Relaxed point defects in AgNa3Y4S4Se4 (C2/m)

Each is one defect in a periodic cell, named by the atoms that it adds and removes. Nearby atoms may have rearranged, and its site needn't be the most stable one. Unless it was free, the lattice is the bulk crystal's, which may come from another functional.

Se in place of one Ag atom (Ag3Na12S16Se17Y16, charge +1), loosely relaxed in r2SCAN:
64
Lattice="-4.7742 -8.0954 6.5853 -4.7742 8.0954 6.5853 -9.5008 0 -6.6575" pbc="T T T"
Se -9.4 -0.014 -5.35
Y -11.918 -0.002 -3.289
S -9.708 -3.999 -1.736
Se -13.04 -1.993 -1.715
Se -13.038 1.996 -1.717
S -9.702 4.014 -1.725
S -9.723 0.005 -1.642
S -2.625 -0.004 -1.625
Y -3.683 -2.02 -0.089
Y -3.66 2.011 -0.09
Y -10.703 -2.003 -0.032
Na -7.141 0.003 -0.043
Y -10.706 2.012 -0.034
S -11.659 -4.07 1.513
S -11.668 4.081 1.512
Se -15.467 -2.08 1.579
Se -8.349 -2.032 1.592
S -11.668 0.004 1.565
S -4.53 0.004 1.594
Se -8.355 2.034 1.595
Se -8.325 6.062 1.601
Y -9.485 -4.045 3.226
Na -5.944 -2.054 3.239
Na -13.037 -2.002 3.189
Y -16.608 0 3.207
Na -13.039 1.998 3.175
Na -5.947 2.053 3.24
Y -9.5 4.047 3.231
Na -13.065 -6.006 3.293
Y -9.528 -0.003 3.254
Na -13.087 6.017 3.284
Y -2.45 -4.102 3.353
Y -2.443 4.101 3.364
Se -10.702 -6.053 4.864
Se -10.651 -2.065 4.904
Se -17.756 -1.984 4.878
S -14.41 0.002 4.885
S -7.348 0 4.918
Se -17.754 1.989 4.875
Se -10.659 2.056 4.905
Se -10.718 6.062 4.856
S -7.336 -4.07 4.954
S -7.349 4.062 4.953
Ag -12.269 -4.02 6.32
Ag -12.292 3.976 6.31
Na -4.732 -4.04 6.523
Y -15.383 -2.047 6.464
Na -11.845 -0.018 6.544
Ag -5.303 -0.021 6.515
Y -15.373 2.063 6.458
Na -4.735 4.041 6.524
Y -8.317 -2.046 6.562
Y -8.324 2.039 6.56
Se -6.026 -6.066 8.124
S -16.332 0.025 8.051
Se -6.071 6.046 8.115
S -9.252 -4.077 8.185
S -9.267 -0.006 8.161
Se -13.089 2.024 8.185
Se -5.971 2.069 8.227
S -9.271 4.067 8.183
Y -14.238 -0.002 9.849
Na -10.702 -1.988 9.902
Na -10.69 1.964 9.894

Se in place of one Ag atom (Ag3Na12S16Se17Y16, charge +2, atomic moments summing to 0.7 μB), loosely relaxed in r2SCAN:
64
Lattice="-4.7742 -8.0954 6.5853 -4.7742 8.0954 6.5853 -9.5008 0 -6.6575" pbc="T T T"
Se -9.632 0 -6.331
Y -11.972 -4.155 -3.247
S -9.742 -4.024 -1.725
Se -13.037 -2.021 -1.707
S -9.731 0 -1.705
Se -13.039 2.026 -1.709
S -9.738 4.027 -1.725
S -2.637 0 -1.64
Ag -7.488 4.06 -0.237
Na -14.22 -4.013 -0.077
Y -10.671 -1.996 -0.03
Na -7.14 -0.001 -0.041
Y -10.677 1.996 -0.03
S -11.652 -4.062 1.522
Se -1.13 -1.857 1.529
Se -1.122 1.858 1.537
S -11.659 4.061 1.52
Se -8.326 -6.071 1.618
Se -15.477 -2.085 1.613
Se -8.339 -2.036 1.597
S -11.663 0 1.552
S -4.519 0.002 1.588
Se -8.341 2.034 1.597
Se -15.479 2.082 1.607
Se -8.333 6.059 1.612
Y -9.483 -4.035 3.241
Na -13.027 -2.02 3.208
Y -16.577 0.001 3.185
Y -9.531 -0.003 3.248
Na -13.028 2.012 3.206
Y -9.494 4.03 3.242
Na -13.03 -6.043 3.257
Na -5.952 -2.039 3.256
Na -5.954 2.037 3.256
Na -13.029 6.037 3.251
Y -2.47 0 3.398
Y -2.474 4.155 3.412
Se -10.69 -6.043 4.893
Se -10.649 -2.065 4.926
Se -17.805 -1.937 4.922
S -14.445 -0.003 4.913
S -7.349 0.001 4.945
Se -17.803 1.938 4.928
Se -10.655 2.058 4.927
Se -10.692 6.043 4.891
S -7.328 -4.069 4.98
S -7.335 4.067 4.978
Ag -12.275 4 6.335
Y -8.423 -6.057 6.519
Y -15.386 -2.023 6.532
Y -15.377 2.022 6.532
Y -8.429 6.058 6.521
Y -8.31 -2.043 6.576
Na -11.855 -0.009 6.557
Ag -5.244 -0.008 6.552
Y -8.317 2.04 6.575
Na -4.76 4.017 6.555
S -16.415 0 8.117
S -9.231 -4.086 8.219
S -9.264 -0.001 8.176
S -9.231 4.087 8.219
Y -14.297 -0.002 9.835
Na -10.725 -2.023 9.854
Na -10.719 2.018 9.858

Se in place of one Y atom (Ag4Na12S16Se17Y15, charge +1), loosely relaxed in r2SCAN:
64
Lattice="-4.7742 -8.0954 6.5853 -4.7742 8.0954 6.5853 -9.5008 0 -6.6575" pbc="T T T"
Y -4.762 -0.006 -3.316
Se -13.013 5.974 -1.785
S -9.741 -4.048 -1.695
Se -13.055 -1.964 -1.715
S -9.724 0.007 -1.67
S -9.731 4.042 -1.703
S -2.599 -0.006 -1.634
Ag -7.522 -4.065 -0.249
Ag -7.588 4.045 -0.237
Y -10.697 -2.018 -0.06
Y -3.557 1.969 -0.066
Y -10.646 2.064 -0.076
Na -7.135 -0.005 -0.03
Ag -13.86 7.928 0.019
Ag -14.035 -0.145 0.354
S -11.688 -4.041 1.532
S -11.702 0.022 1.531
S -11.686 4.042 1.53
Se -8.379 -6.074 1.62
Se -8.382 -2.029 1.619
Se -1.211 -1.978 1.61
S -4.547 0.006 1.585
Se -8.358 2.023 1.627
Se -8.36 6.057 1.62
Na -13.092 2.026 3.238
Se -2.547 3.941 3.173
Na -13.093 6.068 3.239
Na -5.96 -6.072 3.271
Na -13.1 -6.027 3.255
Y -9.521 -4.051 3.255
Na -13.112 -2.075 3.264
Na -5.959 -2.028 3.269
Y -9.542 -0.004 3.28
Y -2.38 -0.01 3.272
Na -5.995 1.967 3.314
Y -9.527 4.045 3.262
Na -5.971 6.107 3.31
Se -3.504 2.156 4.806
Se -10.682 -6.037 4.945
S -14.501 -0.002 4.924
S -7.383 -0.003 4.944
Se -17.833 1.978 4.875
Se -10.692 2.042 4.916
Se -10.69 6.051 4.914
S -7.363 -4.057 4.98
Se -10.672 -2.067 4.95
S -7.36 4.042 4.966
Y -15.451 -2.063 6.501
Y -15.474 2.019 6.535
Na -4.759 -4.028 6.555
Y -8.293 -1.986 6.551
Na -11.912 -0.001 6.553
Y -8.358 2.022 6.566
Na -4.78 4.048 6.583
Y -8.36 6.057 6.565
S -16.485 -0.011 8.138
S -9.323 -0.015 8.172
Se -5.984 1.98 8.195
S -9.282 4.044 8.204
Se -6.062 -5.957 8.288
Se -6.023 -2.106 8.258
S -9.169 -4.096 8.362
Y -7.156 -0.046 9.859
Y -7.166 4.043 9.863

Se in place of one Y atom (Ag4Na12S16Se17Y15, charge -1), relaxed in r2SCAN:
64
Lattice="-4.7742 -8.0954 6.5853 -4.7742 8.0954 6.5853 -9.5008 0 -6.6575" pbc="T T T"
Y -11.881 -3.977 -3.37
Na -8.333 -1.954 -3.375
Y -4.749 0.004 -3.325
Se -13.016 -1.945 -1.751
S -9.716 -4.015 -1.674
S -2.617 -0.026 -1.658
S -9.745 0.05 -1.675
S -9.693 4.029 -1.631
Se -13.211 1.855 -1.439
Ag -7.452 -4.034 -0.239
Ag -7.591 4.027 -0.188
Y -10.699 -6.063 -0.059
Na -14.247 -3.972 -0.066
Y -10.713 -1.981 -0.072
Y -10.677 2.085 -0.065
Na -14.274 4.125 -0.063
Na -7.134 0.007 -0.039
Y -3.511 1.951 -0.042
Ag -14.082 -0.031 0.319
S -11.656 -4.023 1.548
Se -8.355 -6.051 1.613
Se -8.376 -2.017 1.624
S -11.665 0.002 1.586
S -4.595 -0.01 1.557
S -11.678 4.069 1.576
Se -8.347 6.067 1.637
Se -1.262 -1.935 1.651
Se -8.37 2.001 1.664
Se -2.96 3.121 2.821
Y -16.635 -0.072 3.235
Na -13.092 2.024 3.232
Na -13.116 -5.966 3.269
Y -9.501 -4.046 3.282
Na -13.138 -2.104 3.289
Na -5.951 -2.025 3.277
Y -9.56 -0.012 3.303
Y -2.443 0.154 3.251
Na -5.999 1.95 3.341
Y -9.51 4.052 3.264
Se -17.77 2.057 4.831
Se -10.649 -6.044 4.925
Se -17.811 -1.987 4.903
S -14.458 0.012 4.946
S -7.404 0.025 4.931
Se -10.69 2.056 4.929
Se -10.694 6.052 4.906
S -7.328 -4.055 4.987
Se -10.644 -2.08 4.975
S -7.347 4.045 4.972
Y -15.482 -2.066 6.468
Ag -18.587 -0.054 6.529
Y -8.221 -1.964 6.565
Na -11.877 -0.005 6.574
Y -8.343 2.036 6.59
Y -8.348 6.061 6.568
Se -5.753 -6.283 7.937
S -9.406 -4.106 8.141
Se -5.954 -1.957 8.189
S -16.424 0.021 8.159
S -9.31 -0.009 8.178
S -9.297 4.057 8.201
Se -6.025 2.05 8.258
Na -10.697 -1.981 9.928
Na -10.706 2.022 9.878

Se in place of one Y atom (Ag4Na12S16Se17Y15, charge -3), loosely relaxed in r2SCAN:
64
Lattice="-4.7742 -8.0954 6.5853 -4.7742 8.0954 6.5853 -9.5008 0 -6.6575" pbc="T T T"
Y -11.873 -3.98 -3.361
Na -8.333 -1.978 -3.398
Se -12.049 2.755 -2.905
S -9.724 -4.019 -1.7
Se -13.045 -2.01 -1.728
S -9.696 0.012 -1.68
S -2.639 0.002 -1.642
S -9.283 4.144 -1.396
Se -13.419 1.703 -1.214
Y -10.743 2.141 -0.255
Y -10.73 -1.977 -0.089
Na -7.153 0.073 -0.057
Na -14.281 4.141 -0.06
Y -3.568 -1.969 -0.024
Ag -6.788 -4.006 0.196
S -11.682 -4.032 1.515
S -11.644 0.026 1.523
S -11.705 4.088 1.512
Se -8.333 -6.02 1.57
Se -8.366 -2.02 1.57
Se -1.282 -1.993 1.65
S -4.6 0.033 1.59
Se -8.427 2.05 1.609
Se -8.354 6.117 1.682
Na -13.219 -5.92 3.231
Y -9.528 -4.032 3.24
Na -13.153 -2.06 3.219
Y -9.556 0.042 3.188
Na -13.084 2.023 3.152
Na -5.909 2.163 3.214
Y -9.536 4.078 3.213
Y -9.497 -8.065 3.252
Na -5.959 -6.119 3.346
Na -5.973 -1.975 3.306
Y -2.4 0.115 3.292
Na -5.885 6.027 3.283
Se -10.637 -6.064 4.833
Se -10.654 -1.97 4.797
Se -17.744 2.06 4.782
S -7.351 -4.022 4.933
Se -17.796 -1.99 4.917
S -14.464 0.034 4.889
S -7.419 0.025 4.915
Se -10.702 2.07 4.888
Se -10.698 6.082 4.893
S -7.386 4.065 4.971
Ag -11.816 -3.99 6.529
Y -15.429 -2.033 6.468
Ag -18.489 -0.023 6.519
Na -11.901 -0.027 6.524
Y -15.462 2.05 6.493
Y -8.312 -6.013 6.631
Na -4.789 -4.056 6.597
Y -8.392 -2.083 6.61
Y -8.356 2.03 6.554
Ag -5.537 -0.22 6.698
Se -5.79 -6.391 7.859
S -9.63 -4.02 7.939
S -16.37 0.034 8.137
S -9.353 0.017 8.156
Se -6.049 2.025 8.248
S -9.332 4.064 8.184
Se -6.108 -2.172 8.298
Y -7.17 -0.104 9.872

Se in place of one Y atom (Ag4Na12S16Se17Y15, charge -5), loosely relaxed in r2SCAN:
64
Lattice="-4.7742 -8.0954 6.5853 -4.7742 8.0954 6.5853 -9.5008 0 -6.6575" pbc="T T T"
Na -8.355 -1.91 -3.402
Y -11.873 -3.957 -3.313
Y -4.742 0.039 -3.276
S -9.674 -3.997 -1.658
Se -13.002 -2.002 -1.702
Se -5.95 -2.02 -1.661
S -9.685 0.075 -1.656
S -2.647 -0.026 -1.633
S -9.57 4.061 -1.541
Se -13.255 1.602 -1.15
Y -10.721 -1.954 -0.088
Y -10.758 2.071 -0.091
Na -14.351 -4.117 0.045
Y -3.559 -1.947 0.021
Na -7.125 0.124 -0.029
Y -3.497 2.148 0.227
Ag -6.788 -3.995 0.259
S -11.651 -4.024 1.535
Se -8.319 -6.03 1.611
Se -8.339 -2.021 1.592
S -11.595 -0.019 1.621
S -4.645 -0.03 1.588
S -11.705 4.098 1.584
Se -1.297 -2.042 1.675
Se -8.401 2.061 1.693
Se -8.407 6.114 1.7
Se -2.85 3.019 2.747
Na -13.261 -5.957 3.171
Na -13.147 -2.071 3.218
Y -16.637 -0.065 3.233
Na -13.081 2.017 3.171
Y -9.505 -4.029 3.296
Y -9.49 0.027 3.256
Y -2.401 0.348 3.251
Na -5.652 2.328 3.262
Y -9.534 4.079 3.276
Na -5.894 6.02 3.277
Na -5.935 -1.941 3.373
Na -5.952 -6.141 3.457
Se -10.661 -6.038 4.837
Se -17.686 -2.163 4.77
Se -10.668 -1.959 4.783
Se -17.697 2.061 4.826
S -14.431 0.018 4.922
Se -10.698 2.065 4.939
S -7.324 -4.009 4.991
S -7.433 0.006 5.006
S -7.382 4.057 5.005
Ag -18.46 -0.324 6.301
Ag -12.229 -3.99 6.369
Y -15.451 -2.055 6.483
Y -15.438 2.061 6.512
Na -11.886 -0.059 6.569
Y -8.334 2.022 6.61
Na -4.752 4.077 6.556
Y -8.401 -2.097 6.668
Ag -5.251 -0.139 6.69
Se -5.58 -6.739 7.666
S -10.055 -3.882 7.669
S -16.35 0.029 8.117
Se -6.032 -2.018 8.245
S -9.354 0.027 8.221
S -9.342 4.052 8.221
Se -6.078 2.091 8.311

Se in place of one Y atom (Ag4Na12S16Se17Y15, charge -2, atomic moments summing to 0.7 μB), loosely relaxed in r2SCAN:
64
Lattice="-4.7742 -8.0954 6.5853 -4.7742 8.0954 6.5853 -9.5008 0 -6.6575" pbc="T T T"
Y -11.88 -3.989 -3.361
Na -8.333 -1.994 -3.392
Y -11.869 0.138 -3.363
Se -11.906 2.872 -2.8
S -9.727 -4.024 -1.7
Se -13.041 -1.984 -1.735
S -9.683 0.005 -1.678
S -2.631 -0.003 -1.658
S -9.245 4.118 -1.381
Y -10.715 2.1 -0.202
Y -10.725 -1.985 -0.092
Y -3.567 -1.974 -0.023
Na -7.139 0.068 -0.044
Ag -6.791 -4.007 0.194
S -11.68 -4.032 1.512
S -11.649 0.023 1.524
S -11.706 4.076 1.5
Se -8.35 -6.026 1.569
Se -8.367 -2.021 1.574
S -4.569 0.054 1.591
Se -8.413 2.045 1.614
Se -1.275 -1.984 1.651
Se -8.361 6.097 1.654
Y -9.507 -8.066 3.242
Na -13.158 -5.96 3.225
Y -9.524 -4.03 3.238
Na -13.139 -2.035 3.196
Y -9.557 0.031 3.206
Na -13.088 2.023 3.154
Na -5.942 2.136 3.216
Y -9.547 4.065 3.228
Na -5.964 -1.969 3.293
Na -5.888 6.029 3.279
Se -10.654 -6.064 4.839
Se -10.674 -1.984 4.821
Se -17.778 2.051 4.799
S -7.347 -4.022 4.927
Se -17.82 -1.969 4.926
S -14.475 0.022 4.89
S -7.408 0.014 4.924
Se -10.708 2.063 4.889
Se -10.695 6.087 4.891
S -7.387 4.068 4.967
Se -3.899 1.725 5.341
Ag -11.826 -3.99 6.549
Y -15.456 -2.024 6.471
Ag -18.6 -0.023 6.512
Na -11.92 -0.004 6.532
Y -15.467 2.048 6.482
Y -8.324 -6.018 6.581
Na -4.78 -4.03 6.592
Y -8.385 -2.088 6.604
Y -8.358 2.033 6.551
Na -4.782 4.132 6.593
Ag -5.524 -0.226 6.704
Se -5.809 -6.355 7.886
S -9.644 -4.046 7.948
S -16.404 0.024 8.128
S -9.351 0.012 8.151
Se -6.041 2.021 8.233
S -9.336 4.067 8.182
Se -6.117 -2.184 8.312
Y -7.17 -0.095 9.869
Na -10.742 1.985 9.896

Se in place of one Y atom (Ag4Na12S16Se17Y15, charge -4, atomic moments summing to 0.7 μB), relaxed in r2SCAN:
64
Lattice="-4.7742 -8.0954 6.5853 -4.7742 8.0954 6.5853 -9.5008 0 -6.6575" pbc="T T T"
Na -8.354 -1.948 -3.367
Y -11.874 -3.973 -3.331
S -9.707 -4.011 -1.654
Se -13.002 -1.996 -1.72
Se -5.935 -2.021 -1.661
S -9.703 0.061 -1.657
S -2.644 -0.001 -1.626
S -9.51 4.063 -1.488
Se -13.27 1.66 -1.272
Y -10.687 -6.044 -0.069
Y -10.731 -1.965 -0.07
Y -10.764 2.079 -0.099
Na -14.258 4.066 -0.092
Ag -7.353 4.083 -0.129
Na -14.314 -4.052 -0.008
Y -3.554 -1.95 0.013
Na -7.137 0.08 -0.029
Y -3.498 2.137 0.198
Ag -6.807 -3.989 0.253
S -11.682 -4.03 1.541
Se -8.349 -6.022 1.614
Se -8.366 -2.024 1.602
S -11.638 -0.008 1.597
S -4.622 0.002 1.598
S -11.717 4.086 1.578
Se -1.272 -2.028 1.668
Se -8.419 2.038 1.684
Se -8.4 6.113 1.698
Se -2.518 2.954 2.716
Na -13.225 -5.94 3.228
Na -13.164 -2.068 3.231
Y -16.649 -0.075 3.221
Na -13.1 2.011 3.195
Y -9.521 -8.06 3.3
Y -9.529 -4.024 3.296
Y -9.542 0.022 3.253
Y -2.387 0.253 3.261
Na -5.742 2.247 3.254
Y -9.537 4.075 3.263
Na -5.896 6.033 3.283
Na -5.969 -6.11 3.403
Na -5.954 -1.944 3.364
Se -17.702 -2.17 4.774
Se -10.696 -1.972 4.817
Se -17.735 2.047 4.826
Se -10.646 -6.044 4.872
S -14.462 0.011 4.926
Se -10.711 2.07 4.936
S -7.343 -4.01 4.995
S -7.454 0.02 4.975
S -7.385 4.062 5.001
Ag -18.395 -0.28 6.347
Y -15.45 -2.068 6.486
Y -8.399 -2.057 6.646
Ag -5.288 -0.084 6.6
Na -11.925 -0.031 6.572
Y -8.342 2.03 6.605
Se -5.61 -6.663 7.703
S -9.913 -3.925 7.793
S -16.386 0.02 8.132
Se -6.022 -1.982 8.2
S -9.365 0.031 8.21
S -9.343 4.066 8.217
Se -6.075 2.077 8.308

Na in place of one S atom (Ag4Na13S15Se16Y16, charge +1), loosely relaxed in r2SCAN:
64
Lattice="-4.7742 -8.0954 6.5853 -4.7742 8.0954 6.5853 -9.5008 0 -6.6575" pbc="T T T"
Na -8.833 -0.01 -5.936
Se -10.731 -2.003 -4.955
Y -11.837 -4.022 -3.326
Y -11.892 0.002 -3.299
Y -11.838 4.013 -3.331
Se -13.033 -2.024 -1.659
Se -5.898 -2.013 -1.658
Se -13.035 2.024 -1.659
Se -5.906 1.993 -1.663
S -9.734 4.036 -1.653
S -9.726 -4.031 -1.643
S -9.703 -0.003 -1.625
S -2.672 0.016 -1.621
Na -14.252 -4.078 -0.015
Y -10.695 -2.003 0.004
Y -3.568 -2.026 0.035
Na -7.163 -0.019 0.001
Y -10.695 2.006 -0.001
Y -3.57 2.033 0.039
Na -14.247 4.079 -0.014
Ag -6.752 -4.003 0.207
S -11.676 -4.069 1.579
Se -15.464 -2.039 1.599
S -11.644 0.004 1.621
S -4.558 0 1.619
Se -15.459 2.039 1.601
S -11.666 4.072 1.582
Se -8.349 -6.048 1.668
Se -8.352 -2.064 1.658
Se -1.235 1.999 1.698
Se -8.349 2.058 1.652
Se -8.347 6.042 1.667
Na -6.005 -5.682 3.236
Y -16.467 0.001 3.223
Na -6.006 5.683 3.234
Y -9.559 8.082 3.241
Y -9.547 -4.038 3.315
Na -13.046 -2.024 3.268
Na -5.945 -1.971 3.333
Y -9.512 0.003 3.282
Na -13.044 2.028 3.27
Na -5.94 1.979 3.329
Y -9.533 4.034 3.311
Na -13.112 -5.947 3.371
Na -13.104 5.946 3.378
Se -17.73 -2.011 4.917
Se -17.733 2.012 4.919
S -7.37 -4.029 5.028
Se -10.666 -2.019 4.971
S -14.406 0.001 4.992
S -7.362 0.005 5.021
Se -10.661 2.028 4.973
S -7.359 4.033 5.032
Ag -5.075 -0.014 6.378
Y -15.344 -2.085 6.545
Y -15.353 2.081 6.546
Y -8.336 -2.023 6.634
Na -11.893 0.002 6.634
Y -8.331 2.031 6.638
Ag -11.473 -4.13 6.72
S -9.297 -4.065 8.242
S -9.288 4.083 8.24
S -9.293 0.005 8.299
Ag -9.866 -0.004 11.029

Na in place of one S atom (Ag4Na13S15Se16Y16, charge +3), loosely relaxed in r2SCAN:
64
Lattice="-4.7742 -8.0954 6.5853 -4.7742 8.0954 6.5853 -9.5008 0 -6.6575" pbc="T T T"
Na -9.528 0.002 -6.404
Se -10.736 -2.025 -4.893
Se -10.743 2.024 -4.888
Y -11.888 -4.017 -3.311
Y -11.889 4.021 -3.311
Na -8.356 -2.147 -3.153
Y -11.914 -0.005 -3.25
Na -8.359 2.143 -3.155
S -9.688 -3.97 -1.679
Se -5.855 -1.919 -1.691
Se -5.859 1.92 -1.691
S -9.69 3.965 -1.678
Se -13.046 -2.026 -1.625
S -9.697 -0.001 -1.599
Se -13.043 2.025 -1.627
S -2.448 -0.002 -1.407
Y -10.497 -5.846 -0.162
Y -10.496 5.845 -0.166
Na -14.25 -4.091 -0.009
Y -10.711 -1.97 0.026
Y -10.709 1.968 0.03
Na -14.25 4.087 -0.008
Ag -6.691 -3.894 0.102
Y -3.582 -2.063 0.127
Na -7.143 0 0.054
Y -3.584 2.062 0.121
S -11.665 -4.129 1.568
Se -15.456 -2.066 1.623
S -4.561 0.001 1.647
Se -15.456 2.062 1.623
S -11.665 4.131 1.565
Se -8.388 -6.104 1.669
Se -8.351 -2.085 1.654
S -11.654 -0.002 1.657
Se -8.351 2.085 1.651
Se -8.393 6.103 1.67
Na -6.054 -5.566 3.243
Na -13.019 -2.056 3.236
Y -16.408 -0.003 3.223
Na -13.016 2.055 3.234
Na -6.056 5.566 3.24
Y -9.541 -4.055 3.322
Y -9.499 0.004 3.299
Y -9.541 4.048 3.321
Na -5.955 -1.947 3.362
Na -5.958 1.946 3.363
Se -17.719 1.971 4.947
Se -17.722 -1.973 4.954
Se -10.666 -2.05 4.974
S -7.357 -0.001 5.016
Se -10.669 2.051 4.977
S -7.376 -4.052 5.054
S -14.439 -0.001 5.104
S -7.376 4.056 5.055
Ag -5.113 -0.015 6.465
Y -8.306 -2.035 6.613
Na -11.864 -0.001 6.593
Y -8.306 2.035 6.608
Ag -11.462 -4.194 6.677
S -9.261 0.003 8.208
S -9.311 -4.061 8.255
S -9.31 4.058 8.253
Y -13.937 0.004 10.053
Ag -9.88 -0.006 10.575

Na in place of one S atom (Ag4Na13S15Se16Y16, charge +2, atomic moments summing to 0.3 μB), loosely relaxed in r2SCAN:
64
Lattice="-4.7742 -8.0954 6.5853 -4.7742 8.0954 6.5853 -9.5008 0 -6.6575" pbc="T T T"
Na -9.224 -0.001 -6.267
Se -10.734 -2.009 -4.927
Se -10.74 2.008 -4.928
Y -11.857 -4.023 -3.3
Y -11.911 -0.001 -3.265
Y -11.86 4.018 -3.299
Na -8.348 -2.149 -3.178
Na -8.351 2.135 -3.177
Se -5.874 -1.965 -1.669
Se -5.879 1.963 -1.67
S -9.698 -4.021 -1.634
Se -13.047 -2.018 -1.633
S -9.703 -0.003 -1.602
Se -13.049 2.014 -1.632
S -9.7 4.019 -1.639
S -2.544 0.008 -1.519
Y -10.559 -5.956 -0.079
Y -10.557 5.953 -0.081
Na -14.249 -4.085 -0.013
Y -10.708 -1.999 0.021
Na -7.17 -0.001 0.021
Y -10.709 1.997 0.018
Na -14.241 4.083 -0.008
Y -3.58 -2.036 0.076
Y -3.582 2.036 0.076
S -11.676 -4.099 1.582
Se -15.453 -2.057 1.605
S -11.642 0.001 1.638
S -4.556 -0.001 1.638
Se -15.449 2.053 1.605
S -11.673 4.097 1.581
Se -8.351 -6.057 1.658
Se -8.344 -2.078 1.652
Se -8.343 2.076 1.651
Se -8.353 6.056 1.659
Y -16.426 0 3.22
Na -6.033 -5.579 3.256
Y -9.543 -4.047 3.318
Na -13.035 -2.028 3.266
Y -9.491 0 3.293
Na -13.032 2.026 3.269
Y -9.54 4.045 3.319
Na -6.036 5.578 3.255
Na -5.956 -1.947 3.357
Na -5.955 1.948 3.357
Se -17.738 -1.988 4.924
Se -17.74 1.987 4.922
Se -10.66 -2.035 4.974
S -14.411 -0.001 5.037
S -7.349 0.002 5.025
Se -10.658 2.037 4.976
S -7.369 -4.038 5.052
S -7.369 4.039 5.051
Ag -5.072 -0.01 6.45
Y -8.316 -2.026 6.621
Na -11.866 0 6.604
Y -8.312 2.029 6.622
Ag -11.495 -4.138 6.699
Ag -11.5 4.141 6.718
S -9.301 -4.066 8.245
S -9.27 0.003 8.248
S -9.295 4.073 8.245
Y -14.126 -0.003 9.92
Ag -9.876 -0.006 10.687

Na in place of one Se atom (Ag4Na13S16Se15Y16, charge +1), relaxed in r2SCAN:
64
Lattice="-4.7742 -8.0954 6.5853 -4.7742 8.0954 6.5853 -9.5008 0 -6.6575" pbc="T T T"
Na -8.282 -1.947 -3.413
Y -11.816 0.047 -3.446
Se -12.99 -1.951 -1.791
S -9.72 -4.006 -1.733
S -9.677 0.019 -1.71
S -2.603 0.02 -1.704
S -9.732 4.042 -1.73
Ag -7.471 -3.987 -0.267
Ag -7.483 4.017 -0.28
Y -10.671 2.044 -0.158
Y -10.663 -2.007 -0.128
Na -7.056 0.009 -0.071
Ag -13.956 -8.024 0.131
S -11.649 -4.042 1.467
S -11.639 0.035 1.472
S -4.519 0.034 1.549
Se -8.359 2.039 1.539
S -11.66 4.071 1.453
Se -8.351 -1.993 1.558
Ag -13.919 -0.009 2.29
Na -5.915 2.089 3.136
Na -13.064 -6.115 3.177
Na -5.975 -6.034 3.219
Y -9.466 -4.044 3.19
Y -2.406 -3.986 3.221
Na -5.926 -2.023 3.189
Y -9.5 0.026 3.234
Y -9.466 4.068 3.19
Na -12.979 -2.464 3.282
Na -12.982 2.48 3.261
Y -2.428 4.006 3.258
S -14.509 0.014 4.828
Se -10.666 2.078 4.848
Se -10.659 6.057 4.845
Se -10.666 -6.015 4.853
S -7.327 -4.013 4.915
Se -10.648 -2.034 4.851
S -7.357 0.032 4.915
S -7.324 4.052 4.908
Na -4.793 0.333 6.024
Y -8.314 -6.055 6.508
Na -4.775 -3.979 6.504
Y -15.472 -2.013 6.467
Y -8.35 -2.022 6.522
Na -11.907 0.008 6.459
Y -15.465 2.044 6.47
Y -8.371 2.068 6.514
Na -4.723 4.001 6.504
Y -8.305 6.094 6.508
S -9.283 -4.037 8.144
Se -13.134 -2.01 8.113
S -16.435 0.015 8.071
S -9.378 0.02 8.097
Se -13.128 2.043 8.11
S -9.29 4.078 8.127
Se -5.959 6.109 8.147
Se -5.965 -6.047 8.156
Se -6.017 -2.017 8.23
Se -6.014 2.031 8.2
Na -10.75 -2.002 9.805
Y -14.279 0.024 9.8
Y -7.343 0.001 9.876
Se -8.342 -2.047 11.5
Se -8.328 2.068 11.484

Na in place of one Se atom (Ag4Na13S16Se15Y16, charge +3), loosely relaxed in r2SCAN:
64
Lattice="-4.7742 -8.0954 6.5853 -4.7742 8.0954 6.5853 -9.5008 0 -6.6575" pbc="T T T"
Na -8.273 -1.944 -3.398
Se -12.981 -1.916 -1.855
S -9.788 3.987 -1.754
S -9.753 -3.981 -1.747
S -2.607 0.014 -1.686
S -9.759 0.09 -1.734
Ag -7.566 -3.999 -0.193
Y -10.675 -2.004 -0.132
Na -7.005 0 -0.046
Y -10.419 2.061 0
Ag -13.969 -7.984 0.159
S -11.648 0.09 1.415
S -11.649 4.03 1.418
S -11.663 -4.036 1.455
Se -8.374 -1.966 1.556
S -4.48 0.046 1.588
Se -8.272 2.037 1.599
Ag -13.831 0.069 2.459
Y -2.198 -0.133 3.032
Na -5.964 2.099 3.097
Na -13.03 -6.117 3.153
Na -5.98 -6.035 3.213
Y -9.473 -4.036 3.187
Na -5.937 -2.055 3.157
Y -9.463 4.093 3.233
Na -12.985 -2.505 3.271
Y -9.543 0.001 3.263
Na -12.976 2.584 3.283
Se -10.704 -2.042 4.85
Se -10.677 2.084 4.842
Se -10.672 -6.011 4.861
Se -3.572 -6.037 4.906
S -7.338 -4.001 4.92
S -14.525 0.004 4.854
S -7.381 0.033 4.893
S -7.296 4.036 4.911
Se -10.671 6.049 4.853
Na -5.006 -0.036 6.234
Ag -12.257 -4.042 6.278
Y -8.318 -6.046 6.487
Na -4.763 -3.99 6.463
Y -15.477 -2.012 6.472
Y -8.418 -2.015 6.475
Na -11.928 0.029 6.477
Y -15.468 2.054 6.474
Y -8.394 2.064 6.514
Y -8.34 6.073 6.469
Na -4.764 4.083 6.551
Se -13.142 -2.029 8.112
Se -5.98 -1.921 8.145
S -16.447 0.005 8.069
S -9.367 0.013 8.1
Se -13.141 2.039 8.126
S -9.275 4.079 8.129
Se -5.923 6.034 8.097
Se -5.983 -6.027 8.206
S -9.239 -4.043 8.191
Se -5.989 2.024 8.173
Y -7.041 -3.865 9.652
Na -10.754 -1.99 9.801
Y -14.283 0.02 9.809
Y -7.197 4.046 9.813
Y -7.349 0.047 9.881
Se -8.309 -2.098 11.438
